Relaxed structures from a DFT study of BN adsorbed on Al/Ni-terminated NiAl(110)

They can include metastable forms and reference structures, such as a clean host or a free molecule. Learned potentials proposed many of the starting structures, and made any amorphous part.

A slab (Al32BNNi32), relaxed in rev-vdW-DF2 with the first 32 atoms held:
66
Lattice="9.9787 0 0 -3.3262 9.408 0 0 0 20" pbc="T T F"
Ni 0 0 6
Al 2.495 0 6
Ni 4.989 0 6
Al 7.484 0 6
Al -0.832 2.352 6
Ni 1.663 2.352 6
Al 4.158 2.352 6
Ni 6.652 2.352 6
Ni -1.663 4.704 6
Al 0.832 4.704 6
Ni 3.326 4.704 6
Al 5.821 4.704 6
Al -2.495 7.056 6
Ni 0 7.056 6
Al 2.495 7.056 6
Ni 4.989 7.056 6
Al 0.832 1.176 8.037
Ni 3.326 1.176 8.037
Al 5.821 1.176 8.037
Ni 8.316 1.176 8.037
Ni 0 3.528 8.037
Al 2.495 3.528 8.037
Ni 4.989 3.528 8.037
Al 7.484 3.528 8.037
Al -0.832 5.88 8.037
Ni 1.663 5.88 8.037
Al 4.158 5.88 8.037
Ni 6.653 5.88 8.037
Ni -1.663 8.232 8.037
Al 0.832 8.232 8.037
Ni 3.326 8.232 8.037
Al 5.821 8.232 8.037
Ni 1.675 2.317 10.01
Al 9.148 2.346 10.038
Al 4.184 2.354 10.044
Ni 6.662 2.372 10.03
Al 0.81 4.668 10.001
Ni -0.008 7.05 10.041
Al 7.483 7.044 10.038
Ni -3.323 9.404 10.02
Al -0.831 9.396 10.027
Al 7.488 0.011 10.068
Ni -1.653 4.717 10.052
Ni 3.333 4.708 10.074
Al 5.835 4.723 10.067
Al 2.495 7.05 10.12
Ni 4.98 7.069 10.06
Ni 1.677 9.377 10.066
Ni 3.335 1.173 11.932
Ni -1.7 8.215 11.922
Ni 8.347 1.215 11.984
Ni -0.016 3.482 11.96
Ni 5.038 3.555 11.99
Ni 1.719 5.482 11.955
Ni 6.72 5.903 12.01
Ni 3.398 8.335 12.104
Al 0.842 1.155 12.164
Al 5.841 1.219 12.172
Al 2.557 3.369 12.176
Al 7.522 3.554 12.194
Al 4.191 5.91 12.193
Al 5.85 8.254 12.179
Al 0.744 8.354 12.15
Al -0.68 5.959 12.36
B 2.281 7.082 13.121
N 0.956 6.747 13.309

A slab (Al32BNNi32), relaxed in rev-vdW-DF2 with the first 32 atoms held:
66
Lattice="9.9787 0 0 -3.3262 9.408 0 0 0 20" pbc="T T F"
Ni 0 0 6
Al 2.495 0 6
Ni 4.989 0 6
Al 7.484 0 6
Al -0.832 2.352 6
Ni 1.663 2.352 6
Al 4.158 2.352 6
Ni 6.652 2.352 6
Ni -1.663 4.704 6
Al 0.832 4.704 6
Ni 3.326 4.704 6
Al 5.821 4.704 6
Al -2.495 7.056 6
Ni 0 7.056 6
Al 2.495 7.056 6
Ni 4.989 7.056 6
Al 0.832 1.176 8.037
Ni 3.326 1.176 8.037
Al 5.821 1.176 8.037
Ni 8.316 1.176 8.037
Ni 0 3.528 8.037
Al 2.495 3.528 8.037
Ni 4.989 3.528 8.037
Al 7.484 3.528 8.037
Al -0.832 5.88 8.037
Ni 1.663 5.88 8.037
Al 4.158 5.88 8.037
Ni 6.653 5.88 8.037
Ni -1.663 8.232 8.037
Al 0.832 8.232 8.037
Ni 3.326 8.232 8.037
Al 5.821 8.232 8.037
Ni 9.973 0.002 10.02
Al 4.131 2.319 10
Ni 6.649 2.342 10.041
Al 9.136 2.348 10.027
Ni 1.626 2.351 10.01
Al 0.826 4.73 10.044
Ni 0.016 7.072 10.03
Al -0.837 9.406 10.038
Al 4.147 9.403 10.038
Ni 4.998 0.013 10.051
Ni 3.329 4.711 10.074
Al 5.816 4.702 10.119
Ni 8.283 4.707 10.066
Al -2.486 7.063 10.068
Al 2.509 7.075 10.067
Ni 5.005 7.051 10.06
Ni 8.312 1.135 11.922
Ni -0.005 3.536 11.931
Ni 3.288 1.145 11.96
Ni 4.596 3.446 11.954
Ni 1.673 5.935 11.99
Ni -1.636 8.274 11.984
Ni 3.326 8.302 12.01
Ni 6.727 5.982 12.105
Al 0.809 1.179 12.164
Al 2.325 3.533 12.176
Al 7.629 3.486 12.15
Al -0.797 5.913 12.172
Al 4.175 5.921 12.193
Al 0.844 8.276 12.194
Al 5.832 8.266 12.179
Al 5.845 1.345 12.36
B 5.917 4.51 13.122
N 6.043 3.15 13.31

A slab (Al32BNNi32), relaxed in rev-vdW-DF2 with the first 32 atoms held:
66
Lattice="9.9787 0 0 -3.3262 9.408 0 0 0 20" pbc="T T F"
Ni 0 0 6
Al 2.495 0 6
Ni 4.989 0 6
Al 7.484 0 6
Al -0.832 2.352 6
Ni 1.663 2.352 6
Al 4.158 2.352 6
Ni 6.652 2.352 6
Ni -1.663 4.704 6
Al 0.832 4.704 6
Ni 3.326 4.704 6
Al 5.821 4.704 6
Al -2.495 7.056 6
Ni 0 7.056 6
Al 2.495 7.056 6
Ni 4.989 7.056 6
Al 0.832 1.176 8.037
Ni 3.326 1.176 8.037
Al 5.821 1.176 8.037
Ni 8.316 1.176 8.037
Ni 0 3.528 8.037
Al 2.495 3.528 8.037
Ni 4.989 3.528 8.037
Al 7.484 3.528 8.037
Al -0.832 5.88 8.037
Ni 1.663 5.88 8.037
Al 4.158 5.88 8.037
Ni 6.653 5.88 8.037
Ni -1.663 8.232 8.037
Al 0.832 8.232 8.037
Ni 3.326 8.232 8.037
Al 5.821 8.232 8.037
Al -0.832 2.353 10.022
Ni -1.658 4.704 10.022
Al 0.819 4.713 10.047
Al -2.492 7.054 10.046
Ni 0.002 7.052 10.022
Al 2.494 7.056 10.022
Ni 4.993 7.058 10.014
Al 4.169 9.4 10.045
Ni 6.652 9.405 10.014
Al 2.499 0.002 10.06
Ni 5.007 0.028 10.073
Ni 6.631 2.326 10.074
Ni 1.684 2.381 10.077
Al 4.159 2.351 10.085
Ni 3.307 4.674 10.077
Al 5.82 4.699 10.06
Ni 8.365 1.178 11.944
Ni 3.341 8.185 11.943
Ni 3.266 1.109 12.034
Ni -0.056 3.521 11.951
Ni 5.034 3.606 12.034
Ni 1.651 5.935 11.951
Ni 6.667 5.905 11.974
Ni -1.681 8.21 11.974
Al 0.807 1.159 12.129
Al 7.485 3.538 12.141
Al 4.165 5.908 12.128
Al 0.823 8.228 12.141
Al -0.835 5.883 12.17
Al 5.824 8.23 12.16
Al 5.975 1.067 12.258
Al 2.33 3.644 12.261
N 3.514 2.808 13.402
B 4.594 2.042 13.453
